Relaxed structures: amorphous SiO2/HfO2 with an oxide layer of 75% Ge and 25% Eu

Each slab has the added oxide between SiO2 below and HfO2 above. Learned potentials melted, quenched and relaxed it. DFT then relaxed only its middle, for up to 12 steps.

A slab (Eu2Ge6Hf24O111Si24), relaxed in r2SCAN:
167
Lattice="10.5 0 0 0 10.5 0 0 0 29" pbc="T T F"
O 3.506 0.895 5.119
O 6.03 0.002 5.247
O 8.492 1.073 5.348
O 0.724 1.404 5.27
O 3.828 8.836 5.559
Si 4.524 10.298 5.783
Si 2.151 1.126 6.002
Si 9.848 1.529 6.127
O 1.508 7.546 6.12
Si 7.138 0.727 6.192
O 4.62 3.964 6.232
O 7.426 4.479 6.176
O 1.972 4.996 6.329
O 9.909 5.659 6.41
O 9.697 3.078 6.534
Si 2.565 8.672 6.603
O 1.912 10.171 6.724
O 6.497 2.115 6.763
Si 6.124 3.7 6.835
Si 0.924 6.165 6.794
O 2.488 2.455 6.898
Si 3.104 3.962 6.899
Si 8.919 4.444 6.882
O 4.598 0.019 7.421
O 9.974 0.565 7.44
O 7.571 10.186 7.376
O 3.237 8.404 8.077
Si 8.942 10.105 8.258
O 6.092 4.233 8.378
O 3.309 4.565 8.364
O 0.801 6.593 8.363
O 8.658 4.427 8.5
O 9.435 8.549 8.493
Si 4.135 9.627 8.706
O 5.575 8.88 9.058
Si 7.271 4.851 9.274
O 6.918 6.44 9.298
Si 0.009 7.642 9.322
O 8.591 0.235 9.716
Si 3.181 4.038 9.909
Si 5.971 7.609 9.936
O 3.713 10.48 9.976
O 3.228 2.432 10.106
O 0.987 8.645 10.193
O 9.649 6.785 10.389
O 4.524 7.038 10.43
O 5.737 1.79 10.627
O 1.819 4.634 10.571
O 7.204 4.114 10.709
Si 4.186 1.307 10.787
O 4.378 4.53 10.923
Si 8.865 0.503 11.288
O 6.752 8.043 11.278
O 10.469 0.268 11.492
Si 6.764 2.746 11.478
Si 4.379 5.996 11.646
O 8.231 1.97 11.703
Si 0.744 9.34 11.671
Si 9.749 6.814 12.008
Si 1.73 5.102 12.14
O 8.132 9.971 12.267
O 3.986 0.966 12.373
O 2.954 6.163 12.384
O 0.306 5.713 12.462
O 10.308 8.27 12.467
O 2.101 9.599 12.517
O 5.65 6.11 12.633
O 8.324 6.421 12.632
Si 6.885 7.159 12.631
O 6.183 3.007 12.961
O 1.967 3.879 13.143
Si 2.825 0.281 13.37
O 1.922 1.553 13.597
O 6.82 8.119 13.915
Ge 7.761 9.597 13.928
O 10.002 1.606 14.297
Ge 0.869 2.857 14.283
Eu 4.084 3.093 14.307
O 6.626 0.335 14.424
Eu 7.91 2.59 14.431
O 10.038 4.061 14.597
O 3.48 10.404 14.81
O 9.095 9.483 15.026
O 4.752 4.943 15.076
O 7.57 4.626 15.377
O 2.038 3.264 15.6
O 5.359 2.179 16.048
Hf 9.949 0.512 16.055
Ge 6.096 5.346 16.066
O 8.072 1.229 16.318
O 9.303 6.708 16.307
Hf 6.259 0.404 16.45
O 1.43 0.85 16.389
Hf 9.449 4.782 16.355
Ge 2.988 10.393 16.617
O 6.336 6.955 16.719
O 10.115 2.508 16.922
O 4.68 9.647 17.009
O 2.085 8.967 17.108
Hf 1.726 2.759 17.528
O 5.931 4.486 17.611
O 3.364 1.417 17.714
O 7.225 9.251 17.749
O 9.997 9.787 17.698
O 8.248 3.888 17.85
O 0.466 4.618 17.806
Hf 9.002 7.94 17.766
O 3.345 4.009 18.006
Hf 4.95 2.767 18.063
O 3.573 7.145 18.202
Hf 5.405 7.995 18.174
O 6.159 1.183 18.422
O 0.329 7.332 18.448
Ge 9.403 2.721 18.641
Ge 1.996 8.003 18.607
O 8.496 6.453 19.05
O 0.606 1.871 19.073
O 8.728 1.252 19.381
Hf 7.142 5.018 19.358
O 5.595 6.344 19.448
Hf 3.642 5.39 19.515
Hf 7.197 10.353 19.543
Hf 0.052 10.482 19.532
Hf 0.355 5.526 19.59
O 1.722 9.319 19.811
O 5.396 3.736 19.91
O 2.053 6.625 19.931
O 5.642 9.106 19.883
O 9.173 3.956 20.012
O 1.883 4.164 20.01
O 8.923 9.221 19.954
O 0.198 5.14 21.603
O 3.683 5.141 21.603
O 7.188 5.14 21.599
O 0.197 10.391 21.607
O 3.692 10.389 21.611
O 7.195 10.39 21.613
O 0.197 2.614 21.806
O 3.695 2.613 21.804
O 7.199 2.615 21.801
O 0.191 7.865 21.799
O 3.69 7.865 21.805
O 7.192 7.864 21.796
Hf 1.945 3.731 22.092
Hf 5.445 3.73 22.085
Hf 8.948 3.729 22.088
Hf 1.941 8.982 22.092
Hf 5.442 8.982 22.095
Hf 8.943 8.982 22.091
Hf 0.197 1.143 23.195
Hf 3.696 1.144 23.195
Hf 7.198 1.147 23.195
Hf 0.191 6.396 23.188
Hf 3.688 6.392 23.189
Hf 7.19 6.394 23.184
O 1.948 2.293 23.622
O 5.449 2.294 23.614
O 8.946 2.294 23.622
O 1.942 5.102 23.565
O 5.438 5.101 23.554
O 8.941 5.104 23.555
O 1.937 7.544 23.618
O 5.443 7.541 23.617
O 8.938 7.544 23.616
O 1.944 10.351 23.567
O 5.445 10.352 23.568
O 8.95 10.351 23.565

A slab (Eu2Ge6Hf24O111Si24), relaxed in r2SCAN:
167
Lattice="10.5 0 0 0 10.5 0 0 0 29" pbc="T T F"
O 3.889 1.062 5.339
O 4.682 3.587 5.255
O 5.248 6.187 5.332
O 7.399 4.626 5.367
O 4.439 8.883 5.429
O 2.062 2.992 5.692
O 0.279 1.008 5.772
Si 5.783 4.693 5.75
O 9.86 3.636 5.943
Si 3.622 2.554 5.978
O 8.658 9.953 6.028
O 9.553 6.292 6.101
Si 5.192 7.603 6.127
Si 4.602 10.347 6.136
O 6.201 0.14 6.304
Si 0.587 2.57 6.264
Si 8.778 4.847 6.267
O 6.732 8.081 6.404
O 0.325 8.695 6.539
Si 10.162 10.208 6.569
Si 7.301 9.563 6.807
Si 10.303 7.266 7.192
O 5.727 4.439 7.343
O 4.367 7.405 7.497
O 3.867 2.398 7.598
O 4.069 10.345 7.682
O 8.222 4.952 7.814
O 1.017 6.368 7.808
O 0.714 2.523 7.879
O 10.142 0.188 8.123
O 9.318 7.638 8.437
O 7.586 9.566 8.409
Si 6.739 4.906 8.5
Si 4.22 1.172 8.624
Si 10.347 1.604 8.89
Si 4.479 6.776 8.971
O 5.703 1.452 9.235
O 5.972 6.133 9.165
O 3.142 5.878 9.261
Si 1.523 6.051 9.3
O 6.989 3.706 9.545
O 8.263 1.273 9.656
O 0.8 4.685 9.715
Si 8.118 10.08 9.831
O 3.2 0.965 9.903
Si 9.818 7.776 9.998
Si 6.861 2.216 10.092
O 0.897 7.345 10.116
O 4.466 7.901 10.1
O 0.062 2.214 10.321
O 9.495 9.357 10.308
O 8.89 6.782 10.837
O 7.03 9.795 10.93
Si 0.433 3.735 10.999
Si 3.309 0.303 11.437
O 2.89 9.234 11.475
Si 3.923 8.002 11.636
O 6.687 2.323 11.684
O 9.589 4.372 11.658
O 4.896 0.344 11.777
O 1.676 3.615 11.917
Si 9.197 5.881 12.186
Si 6.095 9.88 12.237
O 5.473 4.712 12.318
O 3.48 6.717 12.427
O 5.339 8.425 12.472
O 2.454 0.928 12.639
Si 5.844 3.221 12.814
O 0.007 6.641 12.816
O 4.366 2.603 13.133
Eu 3.122 4.608 13.192
O 7.976 5.956 13.17
O 6.973 10.172 13.525
Eu 6.014 6.489 13.752
Ge 3.244 1.415 14.17
O 6.636 3.245 14.245
Ge 0.592 6.922 14.43
O 1.534 8.422 14.394
O 9.951 2.585 14.606
O 4.668 0.454 14.703
O 2.45 2.921 14.72
O 1.371 5.366 14.759
O 4.56 5.133 14.914
Hf 6.302 10.252 15.398
O 10.058 10.374 15.382
O 2.294 0.511 15.497
Si 9.449 1.384 15.566
Ge 5.784 4.074 15.592
Ge 1.196 9.679 15.595
O 6.553 8.251 15.692
Hf 0.884 3.617 15.764
O 10.04 7.239 15.784
O 7.815 1.13 15.926
O 6.888 5.423 15.979
O 5.282 2.816 16.708
O 10.275 2.107 16.841
O 1.373 8.9 17.204
O 2.212 3.321 17.341
Hf 6.684 6.968 17.268
O 5.555 0.194 17.448
O 0.124 4.842 17.395
Hf 0.102 6.918 17.642
O 4.88 8.071 17.729
O 5.048 5.697 17.868
O 2.12 6.302 17.859
Hf 7.016 1.641 17.991
O 8.6 6.447 17.994
Hf 3.604 1.955 18.068
O 8.882 0.619 18.215
O 1.69 0.929 18.235
O 7.963 3.324 18.15
Ge 3.687 6.907 18.443
Ge 10.489 1.579 18.527
O 7.104 8.471 18.808
Hf 1.658 4.457 19.027
O 5.519 2.434 19.065
Hf 8.861 4.742 19.134
O 10.368 8.418 19.111
Hf 5.242 9.546 19.157
Hf 1.697 9.612 19.18
O 0.034 3.111 19.397
Hf 5.217 4.348 19.395
Hf 8.697 9.512 19.398
O 3.664 0.37 19.546
O 3.313 3.264 19.483
O 3.297 8.372 19.481
O 6.931 0.338 19.756
O 6.973 5.366 19.79
O 0.103 5.727 19.75
O 3.538 5.679 19.814
O 0.032 0.314 19.875
O 1.744 4.435 21.408
O 5.243 4.435 21.407
O 8.738 4.437 21.41
O 1.753 9.686 21.404
O 5.255 9.685 21.409
O 8.749 9.687 21.405
O 1.746 1.715 21.598
O 5.247 1.713 21.605
O 8.746 1.717 21.601
O 1.747 6.964 21.602
O 5.249 6.964 21.604
O 8.748 6.965 21.603
Hf 3.497 0.601 21.888
Hf 6.997 0.6 21.891
Hf 10.496 0.602 21.884
Hf 6.997 5.85 21.892
Hf 3.497 5.851 21.889
Hf 10.496 5.851 21.891
Hf 1.744 3.186 22.991
Hf 5.244 3.188 22.993
Hf 8.743 3.187 22.995
Hf 1.75 8.439 22.99
Hf 5.252 8.438 22.994
Hf 8.75 8.438 22.991
O 3.491 2.043 23.414
O 6.995 2.04 23.419
O 10.496 2.039 23.415
O 3.492 4.486 23.365
O 6.987 4.483 23.368
O 10.489 4.482 23.364
O 0.001 7.292 23.418
O 3.499 7.294 23.414
O 7.001 7.29 23.419
O -0.001 9.734 23.357
O 3.502 9.737 23.365
O 7.003 9.734 23.367

A slab (Eu2Ge6Hf24O111Si24), relaxed in r2SCAN:
167
Lattice="10.5 0 0 0 10.5 0 0 0 29" pbc="T T F"
O 6.951 3.549 5.119
O 6.337 0.711 5.188
O 8.089 6.135 5.444
O 4.456 2.57 5.489
O 9.718 8.455 5.501
Si 6.037 2.273 5.63
O 7.079 8.586 5.671
O 1.895 8.942 5.653
O 0.237 0.528 5.796
Si 8.378 7.651 6.036
O 2.039 2.406 6.126
Si 7.242 4.876 6.091
Si 0.393 9.435 6.095
Si 6.135 9.835 6.11
O 3.613 6.975 6.18
O 4.548 9.423 6.16
O 5.799 5.492 6.485
Si 3.227 8.515 6.508
O 9.952 2.892 6.617
Si 0.662 1.818 6.702
Si 3.451 2.865 6.745
O 3.433 4.455 7.027
Si 4.321 5.8 7.051
O 6.229 2.314 7.228
O 8.01 4.345 7.436
O 8.595 7.397 7.624
O 6.647 10.227 7.607
O 0.296 9.447 7.708
Si 8.977 3.139 7.899
O 2.76 8.645 8.082
Si 6.831 1.205 8.228
O 3.767 2.085 8.162
O 0.946 1.65 8.312
O 8.358 1.677 8.33
O 4.397 6.359 8.547
Si 1.286 8.733 8.769
O 0.512 7.299 8.946
Si 9.371 7.31 9.047
O 9.685 3.578 9.307
O 5.827 1.281 9.545
Si 4.315 1.931 9.647
Si 1.44 1.021 9.773
O 8.752 6.037 9.885
O 1.28 9.881 9.928
Si 4.772 6.866 10.03
O 6.365 7.201 10.011
O 9.276 8.54 10.147
O 2.988 1.212 10.253
O 4.436 3.395 10.286
O 3.96 8.159 10.619
O 0.53 1.865 10.832
Si 9.956 3.094 10.836
O 2.212 4.854 11.01
Ge 7.543 6.497 11.088
O 4.533 5.759 11.177
Si 3.735 4.359 11.379
O 8.575 2.499 11.52
O 0.469 6.949 11.635
Si 9.807 8.109 11.653
O 10.398 4.337 11.803
Si 1.07 5.468 11.999
Si 4.216 8.726 12.138
O 8.433 7.474 12.266
O 4.047 10.273 12.329
O 6.803 5.526 12.364
O 5.677 8.124 12.616
O 10.188 9.368 12.574
O 3.838 3.675 12.81
Si 8.13 2.124 13.018
O 7.408 0.696 13.169
O 3.101 8.165 13.295
O 1.783 5.632 13.486
Ge 6.117 6.708 13.52
O 7.211 3.311 13.801
O 9.355 2.389 14.114
Eu 2.915 0.033 14.205
Si 10.2 9.219 14.221
O 4.642 6.015 14.252
Ge 2.942 6.69 14.277
O 9.319 5.055 14.369
O 10.311 7.596 14.49
Eu 4.919 3.624 14.645
Ge 7.231 10.285 14.679
Si 8.571 3.688 14.767
O 7.229 6.908 14.848
O 0.865 10.118 14.767
O 4.571 1.51 14.924
O 8.727 9.466 14.889
O 5.657 9.544 14.968
Ge 8.982 6.623 15.077
O 2.692 7.08 15.931
Ge 5.122 0.384 16.184
O 7.036 0.704 16.204
O 8.052 3.745 16.256
O 3.635 3.938 16.393
O 3.458 10.101 16.369
O 9.056 6.602 16.8
O 4.765 1.047 17.814
Hf 2.592 7.273 17.904
O 9.477 1.932 17.97
O 1.452 5.483 17.965
O 1.487 9.03 18.024
Hf 2.877 3.955 18.118
O 6.777 9.057 18.06
O 9.258 9.095 18.068
O 1.987 1.997 18.199
Hf 8.101 3.618 18.234
O 7.063 5.476 18.215
Hf 8.201 0.32 18.334
O 6.984 2.03 18.301
Hf 8.03 7.417 18.262
Hf 2.936 0.059 18.367
O 3.959 5.902 18.602
O 3.941 8.624 18.618
O 4.434 3.564 19.351
O 9.647 3.961 19.437
Hf 0.363 2.003 19.484
Hf 0.175 9.033 19.546
Hf 5.494 1.892 19.609
Hf 5.618 5.35 19.585
O 9.492 7.093 19.607
Hf 5.535 9.135 19.633
Hf 0.363 5.539 19.654
O 9.596 0.315 19.833
O 1.553 0.2 20.007
O 6.89 0.218 20.04
O 4.253 0.278 20.004
O 1.586 7.265 19.983
O 6.53 7.273 19.997
O 6.855 3.735 20.096
O 1.598 3.807 20.062
O 0.422 2 21.693
O 5.671 2.001 21.7
O 0.422 5.501 21.694
O 5.671 5.5 21.7
O 0.423 8.999 21.695
O 5.672 8.999 21.699
O 2.949 1.995 21.895
O 8.197 1.995 21.895
O 2.949 5.495 21.893
O 8.198 5.496 21.894
O 2.951 8.995 21.891
O 8.2 8.995 21.895
Hf 1.838 0.245 22.178
Hf 7.087 0.244 22.184
Hf 1.837 3.745 22.178
Hf 7.086 3.746 22.183
Hf 1.837 7.245 22.177
Hf 7.086 7.245 22.183
Hf 4.422 1.994 23.284
Hf 9.675 1.995 23.279
Hf 4.421 5.495 23.284
Hf 9.674 5.495 23.28
Hf 4.422 8.994 23.282
Hf 9.675 8.993 23.281
O 0.469 3.746 23.65
O 0.469 0.249 23.651
O 3.277 0.245 23.706
O 5.718 0.247 23.656
O 8.529 0.245 23.707
O 3.277 3.746 23.706
O 5.718 3.747 23.658
O 8.529 3.746 23.706
O 0.47 7.248 23.652
O 3.276 7.245 23.705
O 5.718 7.248 23.657
O 8.529 7.244 23.708

A slab (Eu2Ge6Hf24O111Si24), relaxed in r2SCAN:
167
Lattice="10.5 0 0 0 10.5 0 0 0 29" pbc="T T F"
O 7.549 8.555 5.111
O 10.416 8.448 5.248
O 9.002 6.321 5.292
O 5.518 10.246 5.455
O 6.22 2.295 5.643
Si 8.935 7.883 5.652
O 3.552 1.296 5.753
O 8.865 1.651 5.836
O 2.024 6.709 5.905
O 2.268 9.375 5.864
O 0.997 1.225 5.981
Si 5.123 1.172 6.133
O 8.237 4.099 6.102
O 0.493 4.634 6.051
Si 1.264 8.144 6.152
Si 6.49 9.203 6.19
Si 9.44 5.14 6.321
Si 2.34 0.419 6.387
Si 7.66 2.62 6.355
Si 10.136 1.412 6.806
Si 1.809 5.321 6.771
O 5.609 8.139 7.045
O 3.163 4.462 7.074
O 7.305 10.165 7.238
O 8.773 8.165 7.261
O 9.89 0.076 7.684
O 0.75 8.021 7.701
O 5.156 1.197 7.771
O 10.246 2.674 7.835
O 9.471 5.821 7.798
O 2.434 0.303 7.997
O 7.465 2.416 7.959
Si 8.641 9.618 7.963
O 1.423 5.681 8.324
O 5.323 3.706 8.471
Si 4.047 4.688 8.466
O 4.529 6.225 8.477
Si 0.167 6.698 8.497
Si 5.025 7.752 8.521
Si 6.013 2.256 8.668
O 3.753 8.69 8.938
Si 2.898 10.015 9.341
Si 10.375 2.784 9.465
O 6.289 7.783 9.523
O 8.444 9.431 9.531
O 3.244 4.473 9.805
O 1.425 2.596 10.019
O 10.259 7.093 9.978
O 9.939 4.236 10.099
O 3.941 0.407 10.164
O 6.051 1.797 10.229
O 9.41 1.77 10.307
O 1.62 9.753 10.323
Si 7.284 8.692 10.399
Si 2.42 3.617 10.837
Si 5.305 0.543 11.009
O 6.368 9.833 11.013
O 8.132 7.785 11.43
Si 9.693 7.348 11.482
Si 10.377 4.511 11.646
O 1.499 4.633 11.743
O 3.494 2.94 11.837
Si 9.503 1.671 11.94
Si 1.073 9.759 11.873
O 0.202 8.413 12.129
O 0.047 0.489 12.222
O 9.721 5.868 12.208
O 4.859 0.562 12.549
O 10.181 3.104 12.504
O 8.08 1.613 12.72
O 4.254 5.539 12.948
O 2.286 9.873 12.907
Ge 4.293 3.805 13.164
O 7.828 4.153 13.384
O 4.597 8.333 13.46
Ge 3.913 9.951 13.564
O 5.712 2.805 13.651
Si 7.362 2.67 13.774
O 8.685 7.531 14.163
Ge 4.477 6.768 14.29
Hf 7.989 5.746 14.544
O 3.391 3.405 14.569
Eu 1.171 3.434 14.808
O 6.056 6.243 14.807
O 3.972 0.311 15.041
O 9.954 4.911 15.117
O 7.536 2.144 15.322
O 9.042 10.196 15.321
O 3.189 6.834 15.468
Ge 9.204 8.477 15.547
O 0.355 1.715 15.802
Eu 4.913 2.045 15.847
O 0.284 7.829 15.886
O 7.854 5.159 16.441
Hf 9.046 1.172 16.581
O 2.287 9.426 16.616
O 2.902 2.39 16.801
O 1.423 4.481 16.805
O 7.921 8.168 16.752
Hf 1.984 7.553 16.965
Hf 1.755 0.691 17.127
O 4.872 4.159 17.062
Hf 9.924 5.021 17.094
Ge 3.068 4.158 17.57
O 10.427 0.183 17.836
O 9.416 3.165 17.77
Hf 6.485 5.156 17.871
O 5.22 10.231 17.915
O 7.946 0.224 18.122
O 3.085 5.937 18.128
O 0.222 6.637 18.067
O 5.758 6.995 18.161
Hf 6.751 8.919 18.159
O 8.282 5.486 18.856
O 3.005 8.372 18.913
O 2.424 0.649 18.955
O 6.721 3.391 19.031
O 3.293 3.425 19.164
Hf 4.199 6.947 19.528
O 8.156 8.485 19.524
Hf 4.014 10.224 19.487
Hf 9.422 10.246 19.524
Hf 8.871 3.477 19.688
Hf 9.551 6.92 19.653
Ge 4.914 3.273 19.796
O 5.128 1.547 20.145
O 9.791 1.67 20.074
O 10.27 4.947 20.145
O 5.223 5.085 20.064
O 0.089 8.641 20.114
O 5.329 8.62 20.105
O 4.014 3.334 21.742
O 9.266 3.337 21.732
O 4.015 6.831 21.741
O 9.267 6.83 21.731
O 4.019 10.331 21.74
O 9.27 10.329 21.731
O 1.294 3.326 21.933
O 6.541 3.33 21.937
O 1.294 6.826 21.936
O 6.543 6.829 21.937
O 1.296 10.326 21.93
O 6.544 10.329 21.932
Hf 0.184 1.575 22.215
Hf 5.431 1.578 22.225
Hf 0.18 5.076 22.218
Hf 5.429 5.08 22.227
Hf 0.184 8.575 22.216
Hf 5.432 8.579 22.225
Hf 2.765 3.325 23.326
Hf 8.019 3.329 23.319
Hf 2.766 6.825 23.326
Hf 8.02 6.827 23.32
Hf 2.766 10.325 23.323
Hf 8.02 10.327 23.317
O 1.619 1.574 23.747
O 4.062 1.579 23.697
O 6.874 1.578 23.747
O 9.314 1.581 23.685
O 1.619 5.074 23.748
O 4.059 5.08 23.7
O 6.872 5.079 23.75
O 9.312 5.081 23.693
O 1.619 8.577 23.747
O 4.062 8.578 23.697
O 6.873 8.58 23.748
O 9.314 8.577 23.688

A slab (Eu2Ge6Hf24O111Si24), relaxed in r2SCAN:
167
Lattice="10.5 0 0 0 10.5 0 0 0 29" pbc="T T F"
O 5.884 4.93 5.232
O 6.747 2.186 5.318
O 7.482 9.965 5.384
O 4.007 6.961 5.516
O 6.456 7.503 5.53
O 4.28 2.982 5.681
O 2.08 8.963 5.724
O 2.395 1.121 5.8
Si 5.82 3.424 5.888
O 1.711 3.65 5.884
O 1.597 6.34 5.853
Si 5.43 6.338 5.959
Si 7.099 0.85 6.184
Si 2.645 7.499 6.206
O 8.898 7.745 6.242
Si 7.484 8.54 6.196
Si 2.865 2.581 6.321
O 9.919 5.189 6.303
Si 1.023 4.974 6.495
Si 1.762 10.338 6.555
O 0.201 0.15 6.884
O 5.765 0.5 7.084
Si 9.241 6.435 7.133
O 8.332 1.097 7.204
O 6.34 3.605 7.428
O 5.428 6.012 7.574
O 7.07 8.876 7.744
O 7.943 5.783 7.824
O 2.886 7.628 7.81
O 3.097 2.569 7.92
Si 9.657 0.679 8.014
O 2.472 10.2 7.998
O 1.308 4.886 8.097
Si 6.574 5.019 8.211
O 10.321 6.966 8.254
Si 6.027 9.979 8.335
Si 3.154 8.936 8.732
O 10.076 2.051 8.809
O 4.735 9.194 8.862
O 9.534 9.974 9.08
Si 0.477 5.764 9.153
Si 3.083 2.535 9.544
O 6.741 0.164 9.557
O 10 4.626 9.736
O 6.477 4.733 9.791
Si 0.028 3.085 10.014
O 1.665 3.103 10.093
O 4.385 3.276 10.135
O 3.202 1.015 10.159
O 1.389 6.498 10.244
O 2.42 8.96 10.289
Si 9.87 10.033 10.664
O 0.71 0.446 10.838
O 6.904 2.312 10.8
Si 5.872 3.557 10.763
Si 2.272 0.153 11.138
Si 7.039 0.707 11.052
Si 1.348 7.825 11.128
O 10.41 8.561 11.153
O 8.581 0.148 11.404
O 9.895 2.833 11.466
O 6.075 0.08 12.13
O 5.758 4 12.304
O 1.987 7.522 12.52
O 2.61 10.491 12.637
O 4.066 5.819 12.709
Si 9.726 3.388 12.99
O 9.338 4.949 13.108
O 7.72 7.217 13.191
Si 3.252 7.023 13.446
Si 4.848 4.634 13.473
O 4.233 8.296 13.495
Eu 6.432 8.886 13.466
O 8.447 2.51 13.586
O 0.533 3.03 13.846
O 3.814 3.541 14.132
Ge 8.859 6.332 14.125
O 10.237 7.269 14.606
Eu 3.411 10.112 14.685
O 5.71 5.035 14.779
O 2.664 6.44 14.792
O 7.764 10.47 14.832
Ge 8.473 1.585 15.033
O 5.143 1.289 15.094
O 5.491 9.327 15.463
Ge 4.203 2.679 15.607
O 8.078 5.903 15.699
O 2.628 1.841 15.821
Hf 0.923 3.116 15.799
Hf 1.132 6.932 15.997
O 2.306 8.802 16.008
Ge 6.334 0.24 16.056
O 9.864 1.839 16.066
O 0.674 4.987 16.084
Ge 6.417 5.657 16.26
O 7.287 1.899 16.363
O 5.418 6.779 17.13
O 4.432 3.109 17.292
O 6.773 4.397 17.521
O 10.219 7.521 17.552
O 4.317 0.085 17.659
O 6.987 10.245 17.682
O 1.482 3.036 17.793
O 1.803 0.041 17.943
O 2.206 6.991 17.861
Hf 2.982 8.857 17.937
O 9.523 10.382 17.939
Hf 8.513 1.602 18.144
O 9.169 3.541 18.061
Hf 3.005 1.679 18.189
O 7.707 6.766 18.277
Hf 8.662 8.594 18.335
Ge 8.309 5.072 18.476
Hf 5.77 6.901 19.194
O 4.635 8.568 19.171
Hf 5.595 3.59 19.262
O 9.837 5.438 19.345
Hf 0.779 6.938 19.312
Hf 5.668 10.429 19.297
Hf 0.434 3.597 19.398
O 4.678 5.255 19.439
Hf 0.47 10.476 19.432
O 4.574 1.79 19.521
O 7.097 1.684 19.559
O 9.905 1.729 19.601
O 1.913 8.749 19.75
O 9.889 8.652 19.818
O 7.098 8.787 19.771
O 1.893 1.687 19.88
O 7.194 4.901 19.873
O 1.72 5.139 19.858
O 0.707 6.934 21.446
O 5.958 6.936 21.444
O 0.708 10.448 21.446
O 5.96 10.445 21.448
O 0.705 3.436 21.456
O 5.955 3.435 21.45
O 3.229 6.932 21.635
O 8.48 6.94 21.641
O 3.233 10.438 21.637
O 8.483 10.442 21.645
O 3.229 3.434 21.65
O 8.48 3.439 21.653
Hf 2.113 1.685 21.936
Hf 7.365 1.689 21.938
Hf 2.112 5.183 21.935
Hf 7.365 5.188 21.933
Hf 2.117 8.686 21.923
Hf 7.367 8.69 21.931
Hf 4.7 3.433 23.033
Hf 9.949 3.438 23.039
Hf 4.698 6.933 23.023
Hf 9.949 6.939 23.028
Hf 4.699 10.435 23.028
Hf 9.952 10.439 23.031
O 0.741 1.685 23.41
O 5.989 1.687 23.407
O 0.739 5.19 23.407
O 5.989 5.187 23.4
O 0.741 8.69 23.39
O 3.55 8.683 23.448
O 5.988 8.686 23.395
O 3.549 1.681 23.462
O 8.801 1.688 23.467
O 3.55 5.188 23.459
O 8.799 5.193 23.461
O 8.802 8.689 23.459
